Relaxed structures from a DFT study of these cases:
- solid Ga(dmae)2Cl; molecular crystal, 4 formula units per primitive cell, an ordered model of a disordered crystal
- gaseous Ga(dmae)2Cl; 4 formula units per primitive cell, an ordered model of a disordered crystal

They can include metastable forms, forms that only their symmetry keeps from distorting, and reference structures, such as a clean host or a free molecule. Many lattices were held, and may come from another functional.

The crystal (GaC8H20N2O2Cl), relaxed in rev-vdW-DF2 with the lattice free:
{"group": "Pna2_1", "cell": {"a": 9.285, "b": 12.285, "c": 10.631}, "sites": [["C", "4a", 0.0403, 0.7542, 0.0909], ["C", "4a", 0.0505, 0.5559, 0.5022], ["C", "4a", 0.0512, 0.1369, 0.4203], ["C", "4a", 0.099, 0.4745, 0.401], ["C", "4a", 0.1046, 0.0852, 0.6383], ["C", "4a", 0.1171, 0.9633, 0.6106], ["C", "4a", 0.1468, 0.6779, 0.6642], ["C", "4a", 0.2284, 0.6946, 0.45], ["Cl", "4a", 0.2365, 0.4212, 0.7538], ["Ga", "4a", 0.1714, 0.985, 0.0689], ["H", "4a", 0.0065, 0.5119, 0.5841], ["H", "4a", 0.0124, 0.4133, 0.39], ["H", "4a", 0.0333, 0.3887, 0.9651], ["H", "4a", 0.0357, 0.8334, 0.8592], ["H", "4a", 0.0548, 0.2997, 0.5857], ["H", "4a", 0.0617, 0.7393, 0.6479], ["H", "4a", 0.0628, 0.0974, 0.7345], ["H", "4a", 0.0817, 0.7556, 0.1877], ["H", "4a", 0.0824, 0.0551, 0.389], ["H", "4a", 0.1091, 0.5164, 0.3086], ["H", "4a", 0.1136, 0.6201, 0.7372], ["H", "4a", 0.125, 0.7239, 0.0274], ["H", "4a", 0.1451, 0.192, 0.413], ["H", "4a", 0.1457, 0.7573, 0.4321], ["H", "4a", 0.1715, 0.9247, 0.6919], ["H", "4a", 0.172, 0.2333, 0.9833], ["H", "4a", 0.1857, 0.95, 0.5265], ["H", "4a", 0.2101, 0.1265, 0.6303], ["H", "4a", 0.246, 0.7191, 0.6949], ["H", "4a", 0.2481, 0.1511, 0.8622], ["N", "4a", 0.002, 0.8656, 0.0517], ["N", "4a", 0.1777, 0.6174, 0.5472], ["O", "4a", 0.0207, 0.084, 0.0917], ["O", "4a", 0.2297, 0.4227, 0.4333]]}

A free molecule (8 C, 1 Cl, 1 Ga, 20 H, 2 N and 2 O atoms), relaxed in rev-vdW-DF2:
34
pbc="F F F"
H 1.752 2.617 -1.697
H 0.628 3.143 -0.423
H -1.772 -2.517 1.823
H -1.007 -1.248 2.808
H -2.874 1.347 -2.702
H -2.93 -0.093 -1.625
H -1.749 -0.037 -2.961
H -2.522 2.803 -0.721
H -1.237 2.362 0.454
H -2.659 1.308 0.285
H 3.1 -2.474 1.284
H 3.167 -1.09 0.136
H 2.269 -2.565 -0.313
H 2.156 -0.973 3.023
H 0.752 0.063 2.597
H 2.324 0.368 1.824
H -0.728 2.899 -2.433
H 0.08 1.353 -2.863
H 0.265 -3.08 0.69
H 0.731 -2.912 2.417
Cl 0.329 -1.645 -2.069
O 1.249 1.168 -0.305
O -1.331 -0.76 0.817
C 0.893 2.289 -1.081
C -1.008 -1.717 1.8
C -2.27 0.564 -2.207
C -1.97 1.963 -0.259
C 2.538 -1.905 0.52
C 1.66 -0.415 2.207
C -0.276 1.973 -2.025
C 0.356 -2.37 1.527
N -1.282 1.169 -1.298
N 1.313 -1.327 1.099
Ga 0.053 -0.263 -0.331
